Relaxed point defects in Cu2SiBeTe4 (I-4)

Each is one defect in a periodic cell, named by the atoms that it adds and removes. Nearby atoms may have rearranged, and its site needn't be the most stable one. Unless it was free, the lattice is the bulk crystal's, which may come from another functional.

One interstitial H atom (Be6Cu12HSi6Te24, charge +1), loosely relaxed in r2SCAN+rVV10:
49
Lattice="2.932 -8.7961 -5.7438 2.932 8.7961 -5.7438 8.7961 -2.932 5.7438" pbc="T T T"
Cu 5.902 -2.925 -8.611
Be 8.851 -0.024 -8.564
Cu 5.797 2.985 -8.582
Te 4.373 -4.42 -7.236
Te 7.394 -1.42 -7.218
Te 4.37 1.408 -7.22
Si 5.951 -5.781 -5.798
Cu 2.962 -2.912 -5.739
Cu 8.838 -2.925 -5.733
Si 5.892 0.006 -5.738
Si 11.742 -0.01 -5.736
Cu 2.956 2.926 -5.733
Si 5.889 5.833 -5.729
Te 4.468 -1.491 -4.25
Te 7.306 1.509 -4.251
Te 4.534 -7.264 -4.188
Te 13.153 -4.378 -4.232
Te 7.324 -4.335 -4.233
Te 10.33 -1.496 -4.241
Te 4.459 4.352 -4.245
Cu 8.83 -5.855 -2.864
Be 5.887 -2.911 -2.872
Be 11.74 -2.928 -2.87
Cu 2.956 0.019 -2.878
Cu 8.813 0.004 -2.872
Be 5.895 2.934 -2.874
Be 11.686 2.92 -2.901
Te 10.325 -10.2 -1.495
Te 7.33 -7.369 -1.475
Te 4.475 -4.36 -1.496
Te 10.324 -4.342 -1.481
Te 1.472 -1.554 -1.528
Te 7.312 -1.502 -1.481
Te 4.472 1.509 -1.483
Te 10.322 1.503 -1.482
Te 7.313 4.362 -1.488
Cu 11.679 5.775 -0.06
Cu 5.889 -5.872 0.01
Si 8.813 -2.929 -0.002
Cu 5.902 0.003 0.016
Si 8.812 2.928 -0.015
H 1.46 0.299 0.196
Te 10.212 -7.261 1.468
Te 7.376 -4.415 1.486
Te 4.361 -1.416 1.478
Te 10.229 -1.424 1.49
Te 7.401 1.442 1.497
Cu 5.872 -2.908 2.871
Be 8.826 0.008 2.858

One interstitial H atom (Be6Cu12HSi6Te24, charge -1), loosely relaxed in r2SCAN+rVV10:
49
Lattice="2.932 -8.7961 -5.7438 2.932 8.7961 -5.7438 8.7961 -2.932 5.7438" pbc="T T T"
Cu 5.896 -2.865 -8.573
Te 4.348 -4.438 -7.267
Te 7.467 -1.435 -7.198
Te 4.414 1.423 -7.247
Si 5.864 -5.839 -5.771
Cu 8.926 -3.032 -5.799
Cu 2.962 -2.892 -5.786
Si 5.926 0.008 -5.781
Cu 2.984 2.956 -5.814
Te 4.469 -7.348 -4.264
Te 7.268 -4.304 -4.293
Te 10.316 -1.5 -4.289
Te 4.444 -1.447 -4.293
Te 7.262 1.562 -4.273
Te 4.44 4.389 -4.259
Te 13.205 -4.253 -4.202
Cu 8.768 0.011 -2.97
Be 5.887 -8.795 -2.888
Cu 2.946 -5.832 -2.902
Cu 8.734 -5.789 -2.867
Be 5.849 -2.887 -2.909
Be 11.742 -2.878 -2.887
Cu 2.904 0.063 -2.929
Be 5.911 3.03 -2.829
Cu 8.741 5.812 -2.836
Te 10.388 1.46 -1.668
Te 10.287 -10.247 -1.492
Te 7.288 -7.361 -1.485
Te 4.445 -4.318 -1.511
Te 10.305 -4.31 -1.522
Te 1.443 -1.488 -1.521
Te 7.286 -1.471 -1.523
Te 4.426 1.551 -1.529
Te 7.445 4.185 -1.395
Si 8.811 -8.793 -0.022
Cu 5.869 -5.826 -0.009
Si 2.926 -2.918 -0.01
Si 8.797 -2.894 -0.036
Cu 0.035 0.023 -0.012
Cu 5.818 0.01 -0.034
Si 9.227 2.539 0.35
H 10.137 1.682 1.202
Te 10.254 -7.264 1.429
Te 10.191 -1.356 1.436
Te 7.388 -4.39 1.465
Te 4.364 -1.434 1.48
Te 7.258 1.426 1.527
Be 8.831 -5.84 2.797
Be 8.701 0.009 2.859

One interstitial H atom (Be6Cu12HSi6Te24, atomic moments summing to 0.6 μB), relaxed in r2SCAN+rVV10:
49
Lattice="2.932 -8.7961 -5.7438 2.932 8.7961 -5.7438 8.7961 -2.932 5.7438" pbc="T T T"
Cu 5.877 -2.899 -8.623
Be 8.806 -0.027 -8.555
Cu 5.744 3.032 -8.539
Te 4.355 -4.404 -7.26
Te 7.395 -1.448 -7.196
Te 4.36 1.403 -7.202
Si 5.9 -5.806 -5.755
Cu 2.956 -2.918 -5.744
Cu 8.855 -2.936 -5.721
Si 5.897 -0.006 -5.732
Cu 2.953 2.931 -5.71
Si 5.9 5.831 -5.736
Te 13.188 -4.327 -4.279
Te 4.477 -1.515 -4.257
Te 7.335 -4.332 -4.237
Te 10.339 -1.496 -4.236
Te 7.309 1.509 -4.249
Te 4.46 4.357 -4.225
Te 4.469 -7.267 -4.066
Cu 8.818 -5.864 -2.865
Be 5.9 -2.943 -2.882
Be 11.753 -2.937 -2.873
Cu 2.945 -0.021 -2.901
Cu 8.799 -0.014 -2.863
Be 5.876 2.91 -2.863
Be 11.67 2.908 -2.909
Te 1.456 -1.603 -1.553
Te 10.348 -10.222 -1.479
Te 7.323 -7.391 -1.478
Te 4.481 -4.386 -1.514
Te 10.32 -4.346 -1.484
Te 7.287 -1.51 -1.47
Te 4.442 1.492 -1.505
Te 10.314 1.489 -1.477
Te 7.318 4.35 -1.491
Si 8.824 -8.82 -0.004
Cu 5.889 -5.88 -0.005
Si 8.805 -2.931 -0.008
Cu 0.132 0.003 -0.004
Cu 5.872 0.02 0.012
H 1.665 0.435 0.01
Si 8.826 2.936 -0.007
Te 10.196 -7.261 1.46
Te 7.356 -4.413 1.481
Te 4.338 -1.387 1.492
Te 10.219 -1.432 1.496
Te 7.395 1.442 1.488
Cu 5.862 -2.889 2.869
Be 8.814 0.015 2.865
